Relaxed surfaces of Ga3Fe15Cu2Co12 (R-3m)

Miller indices refer to the conventional cell with roughly a = 8.1 Å, c = 19.8 Å. A slab's termination, or an adsorbate's site, needn't be the most stable one. Unless it was free, the lattice is the bulk crystal's, which may come from another functional.

A (10-14) slab with H added as an adsorbate (36 Co, 6 Cu, 45 Fe, 9 Ga and 1 H atoms, net moment 197.5 μB), relaxed in r2SCAN with the first 48 atoms held:
97
Lattice="8.1102 0 0 0 11.4615 0 0 0 24.335" pbc="T T F"
Ga 4.055 5.705 5.693
Fe 0 2.804 5.797
Fe 4.055 2.971 5.819
Fe 0 5.817 5.787
Fe 4.055 8.675 5.842
Fe 4.055 11.394 5.795
Fe 0 0.051 5.859
Fe 0 8.559 5.858
Co 2.067 1.435 6.01
Co 6.043 1.435 6.01
Co 1.959 4.308 6.013
Co 6.151 4.308 6.013
Co 2.003 7.182 5.986
Co 6.107 7.182 5.986
Co 2.015 10.034 6.002
Co 6.095 10.034 6.002
Ga 4.055 1.435 7.836
Ga 0 4.316 7.827
Cu 4.055 7.153 7.815
Co 0 1.48 7.868
Fe 2.029 2.88 7.88
Fe 6.082 2.88 7.88
Co 4.055 4.279 7.934
Fe 2.052 5.753 7.895
Fe 6.058 5.753 7.895
Co 0 7.158 7.903
Fe 2.027 8.596 7.888
Fe 6.083 8.596 7.888
Cu 0 10.028 7.864
Co 4.055 10.037 7.891
Fe 2 11.452 7.891
Fe 6.11 11.452 7.891
Ga 0 0 9.91
Fe 4.055 0 9.91
Co 2.065 1.454 9.904
Co 6.046 1.454 9.904
Fe 0 2.856 9.932
Co 2.023 4.302 9.911
Co 6.087 4.302 9.911
Fe 0 5.731 9.91
Fe 4.055 5.731 9.91
Co 2.023 7.16 9.91
Co 6.087 7.16 9.91
Fe 0 8.606 9.889
Fe 4.055 8.567 9.869
Co 2.065 10.007 9.917
Co 6.046 10.007 9.917
Fe 4.055 2.894 9.951
Fe 1.998 0.009 11.919
Fe 6.112 0.011 11.918
Cu 0.001 1.436 11.938
Co 4.055 1.413 11.933
Fe 2.031 2.862 11.905
Fe 6.079 2.856 11.913
Co 8.109 4.304 11.922
Fe 2.05 5.708 11.915
Fe 6.061 5.714 11.921
Co 4.055 7.189 11.899
Fe 2.029 8.593 11.931
Fe 6.08 8.59 11.93
Cu 4.058 4.289 11.973
Ga 0.002 7.156 11.969
Co 0.003 9.985 11.959
Ga 4.055 10.039 11.961
Co 2.02 1.431 13.902
Co 6.086 1.419 13.925
Co 2.007 4.258 13.916
Co 6.108 4.257 13.919
Ga 4.06 5.732 13.941
Co 1.993 7.165 13.933
Co 6.117 7.175 13.949
Co 2.041 10.029 13.944
Co 6.075 10.029 13.923
Fe 4.049 0.048 14.031
Fe 4.056 2.825 13.973
Fe 0.001 2.875 13.955
Fe 0.003 5.665 14.015
Fe 4.052 8.567 13.999
Fe 8.104 8.618 14.029
Fe 8.103 11.45 13.961
Co 0.003 1.424 15.832
Fe 2.065 0.042 15.885
Fe 6.08 0.02 15.927
Fe 2.029 2.847 15.894
Fe 6.09 2.839 15.9
Co 4.063 4.213 15.877
Fe 2.022 5.667 15.898
Fe 6.099 5.67 15.9
Co 0.003 7.116 15.885
Fe 2.027 8.58 15.901
Fe 6.121 8.59 15.938
Co 4.075 10.006 15.902
Cu 4.064 7.087 15.97
Cu 0.038 10.082 16.013
Ga 4.065 1.497 16.389
Ga 0.003 4.236 16.355
H 5.487 10.022 16.91

A (10-14) slab with H added as an adsorbate (36 Co, 6 Cu, 45 Fe, 9 Ga and 1 H atoms, net moment 197.6 μB), relaxed in r2SCAN with the first 48 atoms held:
97
Lattice="8.1102 0 0 0 11.4615 0 0 0 24.335" pbc="T T F"
Ga 4.055 1.473 5.446
Ga 0 4.236 5.492
Cu 0 10.069 5.833
Fe 2.052 0.021 5.934
Fe 6.058 0.021 5.934
Fe 2.03 2.844 5.929
Fe 6.08 2.844 5.929
Co 4.055 4.221 5.947
Fe 2.013 5.68 5.93
Fe 6.097 5.68 5.93
Co 0 7.127 5.949
Cu 4.055 7.101 5.855
Fe 2.021 8.588 5.917
Fe 6.089 8.588 5.917
Co 0 1.425 5.99
Co 4.055 10.013 5.959
Fe 4.055 0.037 7.814
Fe 0 5.676 7.822
Fe 0 8.611 7.818
Fe 4.055 8.575 7.836
Co 2.026 1.426 7.912
Co 6.084 1.426 7.912
Fe 4.055 2.833 7.855
Fe 0 2.865 7.88
Co 2.001 4.262 7.904
Co 6.109 4.262 7.904
Ga 4.055 5.736 7.885
Co 1.993 7.173 7.895
Co 6.117 7.173 7.895
Co 2.031 10.027 7.892
Co 6.079 10.027 7.892
Fe 0 11.458 7.873
Fe 2.01 0.011 9.896
Fe 6.101 0.011 9.896
Cu 0 1.411 9.924
Co 4.055 1.426 9.895
Fe 2.028 2.861 9.9
Fe 6.083 2.861 9.9
Co 0 4.297 9.905
Cu 4.055 4.311 9.875
Fe 2.045 5.711 9.904
Fe 6.065 5.711 9.904
Ga 0 7.162 9.896
Co 4.055 7.19 9.93
Fe 2.028 8.592 9.9
Fe 6.083 8.592 9.9
Co 0 9.994 9.869
Ga 4.055 10.022 9.903
Fe 4.054 0.02 11.934
Co 2.052 1.455 11.912
Co 6.056 1.456 11.91
Fe 0.001 2.869 11.917
Fe 4.056 2.873 11.903
Co 2.032 4.305 11.901
Co 6.079 4.304 11.902
Fe 0.001 5.711 11.935
Fe 4.056 5.752 11.938
Co 2.013 7.162 11.901
Co 6.096 7.161 11.899
Co 2.069 10.002 11.898
Co 6.036 10.001 11.892
Ga 8.107 11.439 11.942
Fe 4.053 8.553 11.966
Fe 8.108 8.626 11.951
Fe 2.034 2.883 13.942
Fe 6.08 2.88 13.943
Co 4.057 4.282 13.9
Fe 2.056 5.754 13.927
Fe 6.058 5.757 13.929
Co 0.002 7.159 13.924
Fe 2.026 8.591 13.935
Fe 6.085 8.598 13.931
Co 4.055 10.034 13.934
Fe 6.114 11.447 13.924
Fe 1.998 11.453 13.931
Ga 4.057 1.418 14.036
Co 0.002 1.483 13.962
Ga 0.001 4.316 14.025
Cu 0.016 10.024 13.999
Cu 4.059 7.166 14.05
Co 2.062 1.444 15.81
Co 6.039 1.425 15.811
Co 1.961 4.309 15.815
Co 6.148 4.31 15.813
Co 2 7.176 15.837
Co 6.1 7.194 15.834
Co 6.116 10.037 15.812
Co 2.023 10.036 15.864
Fe 0.002 0.054 15.975
Fe 8.106 2.8 16.039
Fe 4.058 2.974 16.023
Fe 8.106 5.823 16.047
Fe 0.002 8.56 15.979
Fe 4.064 8.668 16.02
Fe 4.061 11.405 16.075
Ga 4.058 5.711 16.16
H 3.324 10.019 17.008

A (10-14) slab with H added as an adsorbate (36 Co, 6 Cu, 45 Fe, 9 Ga and 1 H atoms, net moment 197.4 μB), relaxed in r2SCAN with the first 48 atoms held:
97
Lattice="8.1102 0 0 0 11.4615 0 0 0 24.335" pbc="T T F"
Ga 4.055 5.705 5.693
Fe 0 2.804 5.797
Fe 4.055 2.971 5.819
Fe 0 5.817 5.787
Fe 4.055 8.675 5.842
Fe 4.055 11.394 5.795
Fe 0 0.051 5.859
Fe 0 8.559 5.858
Co 2.067 1.435 6.01
Co 6.043 1.435 6.01
Co 1.959 4.308 6.013
Co 6.151 4.308 6.013
Co 2.003 7.182 5.986
Co 6.107 7.182 5.986
Co 2.015 10.034 6.002
Co 6.095 10.034 6.002
Ga 4.055 1.435 7.836
Ga 0 4.316 7.827
Cu 4.055 7.153 7.815
Co 0 1.48 7.868
Fe 2.029 2.88 7.88
Fe 6.082 2.88 7.88
Co 4.055 4.279 7.934
Fe 2.052 5.753 7.895
Fe 6.058 5.753 7.895
Co 0 7.158 7.903
Fe 2.027 8.596 7.888
Fe 6.083 8.596 7.888
Cu 0 10.028 7.864
Co 4.055 10.037 7.891
Fe 2 11.452 7.891
Fe 6.11 11.452 7.891
Ga 0 0 9.91
Fe 4.055 0 9.91
Co 2.065 1.454 9.904
Co 6.046 1.454 9.904
Fe 0 2.856 9.932
Co 2.023 4.302 9.911
Co 6.087 4.302 9.911
Fe 0 5.731 9.91
Fe 4.055 5.731 9.91
Co 2.023 7.16 9.91
Co 6.087 7.16 9.91
Fe 0 8.606 9.889
Fe 4.055 8.567 9.869
Co 2.065 10.007 9.917
Co 6.046 10.007 9.917
Fe 4.055 2.894 9.951
Fe 2.003 0.006 11.91
Fe 6.113 0.017 11.924
Cu 0.006 1.434 11.935
Co 4.056 1.416 11.935
Fe 2.031 2.863 11.91
Fe 6.082 2.858 11.911
Co 0.004 4.305 11.927
Fe 2.052 5.707 11.921
Fe 6.063 5.709 11.919
Co 4.056 7.188 11.901
Fe 2.033 8.592 11.924
Fe 6.083 8.585 11.933
Cu 4.06 4.287 11.977
Ga 0.005 7.152 11.968
Co 0 9.986 11.956
Ga 4.062 10.035 11.955
Co 2.023 1.419 13.896
Co 6.086 1.438 13.93
Fe 8.107 2.872 13.95
Co 2.014 4.256 13.93
Co 6.109 4.253 13.915
Ga 4.061 5.731 13.945
Co 2 7.177 13.93
Co 2.039 10.027 13.932
Co 6.084 10.03 13.935
Fe 4.06 0.041 14.015
Fe 4.051 2.825 13.982
Fe 8.109 5.671 14.023
Co 6.122 7.162 13.951
Fe 0.007 8.62 14.016
Fe 4.064 8.574 13.998
Fe 0.004 11.451 13.958
Co 0.008 1.437 15.829
Fe 2.051 0.017 15.886
Fe 6.092 0.025 15.895
Fe 2.078 2.797 15.88
Fe 6.112 2.854 15.949
Co 4.069 4.24 15.907
Fe 2.035 5.711 15.88
Fe 6.148 5.663 15.928
Co 0.014 7.136 15.884
Fe 2.04 8.593 15.912
Fe 6.103 8.595 15.91
Co 4.068 10.024 15.868
Cu 4.088 7.109 15.97
Cu 0.013 10.064 16.012
Ga 0.088 4.213 16.312
Ga 4.085 1.422 16.374
H 5.4 4.287 16.909

A (10-14) slab (36 Co, 6 Cu, 45 Fe and 9 Ga atoms, net moment 197.5 μB), relaxed in r2SCAN with the first 48 atoms held:
96
Lattice="8.1102 0 0 0 11.4615 0 0 0 24.335" pbc="T T F"
Ga 4.055 5.705 5.693
Fe 0 2.804 5.797
Fe 4.055 2.971 5.819
Fe 0 5.817 5.787
Fe 4.055 8.675 5.842
Fe 4.055 11.394 5.795
Fe 0 0.051 5.859
Fe 0 8.559 5.858
Co 2.067 1.435 6.01
Co 6.043 1.435 6.01
Co 1.959 4.308 6.013
Co 6.151 4.308 6.013
Co 2.003 7.182 5.986
Co 6.107 7.182 5.986
Co 2.015 10.034 6.002
Co 6.095 10.034 6.002
Ga 4.055 1.435 7.836
Ga 0 4.316 7.827
Cu 4.055 7.153 7.815
Co 0 1.48 7.868
Fe 2.029 2.88 7.88
Fe 6.082 2.88 7.88
Co 4.055 4.279 7.934
Fe 2.052 5.753 7.895
Fe 6.058 5.753 7.895
Co 0 7.158 7.903
Fe 2.027 8.596 7.888
Fe 6.083 8.596 7.888
Cu 0 10.028 7.864
Co 4.055 10.037 7.891
Fe 2 11.452 7.891
Fe 6.11 11.452 7.891
Ga 0 0 9.91
Fe 4.055 0 9.91
Co 2.065 1.454 9.904
Co 6.046 1.454 9.904
Fe 0 2.856 9.932
Co 2.023 4.302 9.911
Co 6.087 4.302 9.911
Fe 0 5.731 9.91
Fe 4.055 5.731 9.91
Co 2.023 7.16 9.91
Co 6.087 7.16 9.91
Fe 0 8.606 9.889
Fe 4.055 8.567 9.869
Co 2.065 10.007 9.917
Co 6.046 10.007 9.917
Fe 4.055 2.894 9.951
Fe 1.999 0.01 11.917
Fe 6.111 0.01 11.918
Cu 0 1.438 11.938
Co 4.055 1.413 11.934
Fe 2.03 2.861 11.908
Fe 6.08 2.86 11.908
Co 0 4.303 11.925
Fe 2.051 5.708 11.918
Fe 6.06 5.709 11.918
Co 4.055 7.19 11.9
Fe 2.03 8.591 11.928
Fe 6.08 8.591 11.929
Cu 4.055 4.288 11.978
Ga 0 7.153 11.968
Co 0 9.986 11.958
Ga 4.055 10.038 11.963
Co 2.021 1.427 13.909
Co 6.089 1.426 13.909
Co 2.006 4.257 13.92
Co 6.104 4.257 13.92
Ga 4.056 5.734 13.946
Co 1.991 7.169 13.935
Co 6.119 7.169 13.936
Co 2.033 10.029 13.937
Co 6.078 10.029 13.938
Fe 4.055 0.045 14.031
Fe 4.056 2.823 13.981
Fe 0 2.873 13.96
Fe 0 5.666 14.019
Fe 0 8.614 14.021
Fe 4.055 8.569 14.001
Fe 0 11.453 13.957
Co 0.001 1.422 15.84
Fe 2.059 0.028 15.894
Fe 6.055 0.027 15.896
Fe 2.029 2.844 15.898
Fe 6.085 2.844 15.898
Co 4.056 4.215 15.884
Fe 2.014 5.673 15.898
Fe 6.099 5.672 15.898
Co 0 7.124 15.887
Fe 2.023 8.586 15.91
Fe 6.089 8.588 15.912
Co 4.058 10.009 15.876
Cu 4.057 7.096 15.979
Cu 0 10.074 16
Ga 4.057 1.485 16.404
Ga 0.002 4.235 16.361

A (10-14) slab with N added as an adsorbate (36 Co, 6 Cu, 45 Fe, 9 Ga and 1 N atoms, net moment 197.1 μB), relaxed in r2SCAN with the first 48 atoms held:
97
Lattice="8.1102 0 0 0 11.4615 0 0 0 24.335" pbc="T T F"
Ga 4.055 1.473 5.446
Ga 0 4.236 5.492
Cu 0 10.069 5.833
Fe 2.052 0.021 5.934
Fe 6.058 0.021 5.934
Fe 2.03 2.844 5.929
Fe 6.08 2.844 5.929
Co 4.055 4.221 5.947
Fe 2.013 5.68 5.93
Fe 6.097 5.68 5.93
Co 0 7.127 5.949
Cu 4.055 7.101 5.855
Fe 2.021 8.588 5.917
Fe 6.089 8.588 5.917
Co 0 1.425 5.99
Co 4.055 10.013 5.959
Fe 4.055 0.037 7.814
Fe 0 5.676 7.822
Fe 0 8.611 7.818
Fe 4.055 8.575 7.836
Co 2.026 1.426 7.912
Co 6.084 1.426 7.912
Fe 4.055 2.833 7.855
Fe 0 2.865 7.88
Co 2.001 4.262 7.904
Co 6.109 4.262 7.904
Ga 4.055 5.736 7.885
Co 1.993 7.173 7.895
Co 6.117 7.173 7.895
Co 2.031 10.027 7.892
Co 6.079 10.027 7.892
Fe 0 11.458 7.873
Fe 2.01 0.011 9.896
Fe 6.101 0.011 9.896
Cu 0 1.411 9.924
Co 4.055 1.426 9.895
Fe 2.028 2.861 9.9
Fe 6.083 2.861 9.9
Co 0 4.297 9.905
Cu 4.055 4.311 9.875
Fe 2.045 5.711 9.904
Fe 6.065 5.711 9.904
Ga 0 7.162 9.896
Co 4.055 7.19 9.93
Fe 2.028 8.592 9.9
Fe 6.083 8.592 9.9
Co 0 9.994 9.869
Ga 4.055 10.022 9.903
Fe 4.054 0.016 11.94
Co 2.052 1.447 11.914
Co 6.056 1.447 11.914
Fe 4.054 2.871 11.886
Fe 8.109 2.866 11.897
Co 2.029 4.301 11.888
Co 6.079 4.301 11.888
Fe -0.001 5.713 11.913
Fe 4.054 5.754 11.924
Co 2.013 7.167 11.902
Co 6.096 7.167 11.902
Co 2.075 10.002 11.92
Co 6.034 10.002 11.921
Ga 8.109 11.431 11.95
Fe -0.001 8.632 11.963
Fe 4.054 8.553 11.978
Co 8.108 1.506 13.948
Fe 2.032 2.89 13.922
Fe 6.073 2.89 13.922
Co 4.053 4.281 13.875
Fe 2.055 5.744 13.899
Fe 6.05 5.745 13.899
Co 8.108 7.133 13.913
Ga 4.052 1.444 14.02
Ga 8.107 4.316 13.972
Cu 4.051 7.131 14.05
Fe 2.029 8.586 13.965
Fe 6.076 8.584 13.965
Co 4.053 10.037 13.973
Cu 8.107 10.025 14.025
Fe 2.001 11.454 13.96
Fe 6.104 11.455 13.96
Co 2.087 1.488 15.815
Co 6.016 1.488 15.815
Co 1.978 4.311 15.787
Co 6.125 4.311 15.787
Co 2.032 7.113 15.834
Co 6.071 7.113 15.835
Co 1.918 10.03 15.9
Co 6.186 10.03 15.9
Fe 8.106 0.322 16.025
Fe 8.107 2.89 16.028
Fe 4.052 3.003 16.011
Fe 8.106 5.726 16.039
Fe 8.106 8.278 16.027
Fe 4.052 8.669 15.973
Fe 4.052 11.376 16.021
Ga 4.052 5.666 16.176
N 8.107 10.033 16.527

A (10-14) slab with N added as an adsorbate (36 Co, 6 Cu, 45 Fe, 9 Ga and 1 N atoms, net moment 197.5 μB), relaxed in r2SCAN with the first 48 atoms held:
97
Lattice="8.1102 0 0 0 11.4615 0 0 0 24.335" pbc="T T F"
Ga 4.055 1.473 5.446
Ga 0 4.236 5.492
Cu 0 10.069 5.833
Fe 2.052 0.021 5.934
Fe 6.058 0.021 5.934
Fe 2.03 2.844 5.929
Fe 6.08 2.844 5.929
Co 4.055 4.221 5.947
Fe 2.013 5.68 5.93
Fe 6.097 5.68 5.93
Co 0 7.127 5.949
Cu 4.055 7.101 5.855
Fe 2.021 8.588 5.917
Fe 6.089 8.588 5.917
Co 0 1.425 5.99
Co 4.055 10.013 5.959
Fe 4.055 0.037 7.814
Fe 0 5.676 7.822
Fe 0 8.611 7.818
Fe 4.055 8.575 7.836
Co 2.026 1.426 7.912
Co 6.084 1.426 7.912
Fe 4.055 2.833 7.855
Fe 0 2.865 7.88
Co 2.001 4.262 7.904
Co 6.109 4.262 7.904
Ga 4.055 5.736 7.885
Co 1.993 7.173 7.895
Co 6.117 7.173 7.895
Co 2.031 10.027 7.892
Co 6.079 10.027 7.892
Fe 0 11.458 7.873
Fe 2.01 0.011 9.896
Fe 6.101 0.011 9.896
Cu 0 1.411 9.924
Co 4.055 1.426 9.895
Fe 2.028 2.861 9.9
Fe 6.083 2.861 9.9
Co 0 4.297 9.905
Cu 4.055 4.311 9.875
Fe 2.045 5.711 9.904
Fe 6.065 5.711 9.904
Ga 0 7.162 9.896
Co 4.055 7.19 9.93
Fe 2.028 8.592 9.9
Fe 6.083 8.592 9.9
Co 0 9.994 9.869
Ga 4.055 10.022 9.903
Fe 4.056 0.014 11.932
Co 2.055 1.457 11.928
Co 6.057 1.457 11.928
Fe 0.001 2.862 11.923
Fe 4.056 2.883 11.892
Co 2.029 4.298 11.907
Co 6.083 4.298 11.907
Fe 0.001 5.707 11.927
Fe 4.056 5.744 11.922
Co 2.015 7.161 11.89
Co 6.097 7.161 11.89
Fe 0.001 8.63 11.941
Co 2.07 10.012 11.902
Co 6.041 10.012 11.902
Fe 4.056 8.554 11.953
Ga 0.001 11.45 11.951
Co 4.056 4.3 13.894
Fe 2.046 5.763 13.911
Fe 6.067 5.762 13.911
Co 0.001 7.16 13.907
Fe 2.027 8.588 13.916
Fe 6.087 8.588 13.916
Co 4.056 10.012 13.93
Ga 4.057 1.438 14.005
Co 0.001 1.483 14.013
Fe 2.036 2.877 13.977
Fe 6.078 2.877 13.977
Ga 0.002 4.32 14.016
Cu 4.058 7.145 13.998
Cu 0.002 10.019 13.985
Fe 2.009 11.46 13.967
Fe 6.104 11.459 13.968
Co 1.947 4.36 15.808
Co 6.168 4.36 15.808
Co 1.989 7.19 15.817
Co 6.125 7.19 15.818
Co 1.986 9.987 15.821
Co 6.129 9.987 15.821
Co 2.159 1.439 15.903
Co 5.956 1.439 15.903
Fe 0.002 0.041 15.971
Fe 0.002 2.819 16.038
Fe 0.002 5.83 16.043
Fe 0.002 8.536 15.97
Fe 4.057 8.586 15.983
Fe 4.057 3.232 16.075
Fe 4.057 11.143 16.08
Ga 4.057 5.793 16.159
N 4.059 1.456 16.576

A (10-14) slab (36 Co, 6 Cu, 45 Fe and 9 Ga atoms, net moment 197.5 μB), relaxed in r2SCAN with the first 48 atoms held:
96
Lattice="8.1102 0 0 0 11.4615 0 0 0 24.335" pbc="T T F"
Ga 4.055 1.473 5.446
Ga 0 4.236 5.492
Cu 0 10.069 5.833
Fe 2.052 0.021 5.934
Fe 6.058 0.021 5.934
Fe 2.03 2.844 5.929
Fe 6.08 2.844 5.929
Co 4.055 4.221 5.947
Fe 2.013 5.68 5.93
Fe 6.097 5.68 5.93
Co 0 7.127 5.949
Cu 4.055 7.101 5.855
Fe 2.021 8.588 5.917
Fe 6.089 8.588 5.917
Co 0 1.425 5.99
Co 4.055 10.013 5.959
Fe 4.055 0.037 7.814
Fe 0 5.676 7.822
Fe 0 8.611 7.818
Fe 4.055 8.575 7.836
Co 2.026 1.426 7.912
Co 6.084 1.426 7.912
Fe 4.055 2.833 7.855
Fe 0 2.865 7.88
Co 2.001 4.262 7.904
Co 6.109 4.262 7.904
Ga 4.055 5.736 7.885
Co 1.993 7.173 7.895
Co 6.117 7.173 7.895
Co 2.031 10.027 7.892
Co 6.079 10.027 7.892
Fe 0 11.458 7.873
Fe 2.01 0.011 9.896
Fe 6.101 0.011 9.896
Cu 0 1.411 9.924
Co 4.055 1.426 9.895
Fe 2.028 2.861 9.9
Fe 6.083 2.861 9.9
Co 0 4.297 9.905
Cu 4.055 4.311 9.875
Fe 2.045 5.711 9.904
Fe 6.065 5.711 9.904
Ga 0 7.162 9.896
Co 4.055 7.19 9.93
Fe 2.028 8.592 9.9
Fe 6.083 8.592 9.9
Co 0 9.994 9.869
Ga 4.055 10.022 9.903
Fe 4.055 0.018 11.935
Co 2.055 1.456 11.912
Co 6.055 1.456 11.912
Fe 0 2.868 11.917
Fe 4.055 2.878 11.895
Co 2.03 4.304 11.901
Co 6.08 4.304 11.901
Fe 0 5.712 11.935
Fe 4.055 5.75 11.932
Co 2.014 7.161 11.901
Co 6.096 7.161 11.901
Co 2.072 10.002 11.899
Co 6.038 10.002 11.899
Ga 0 11.441 11.942
Fe 0 8.625 11.951
Fe 4.055 8.554 11.968
Fe 2.028 2.883 13.944
Fe 6.081 2.883 13.944
Co 4.055 4.282 13.895
Fe 2.053 5.755 13.927
Fe 6.057 5.755 13.926
Co 0 7.159 13.926
Fe 2.028 8.594 13.939
Fe 6.082 8.594 13.939
Co 4.055 10.036 13.94
Fe 1.999 11.452 13.934
Fe 6.11 11.452 13.934
Ga 4.055 1.437 14.016
Co 0 1.482 13.966
Ga 0 4.318 14.022
Cu 4.055 7.154 14.035
Cu 0 10.023 13.994
Co 2.067 1.438 15.816
Co 6.043 1.438 15.816
Co 1.96 4.311 15.813
Co 6.149 4.311 15.813
Co 2.004 7.18 15.842
Co 6.105 7.18 15.841
Co 2.014 10.034 15.829
Co 6.095 10.034 15.829
Fe 0 0.06 15.977
Fe 0 2.806 16.041
Fe 4.055 2.978 16.018
Fe -0.001 5.819 16.048
Fe -0.001 8.551 15.981
Fe 4.055 8.677 15.994
Fe 4.055 11.393 16.044
Ga 4.055 5.702 16.151
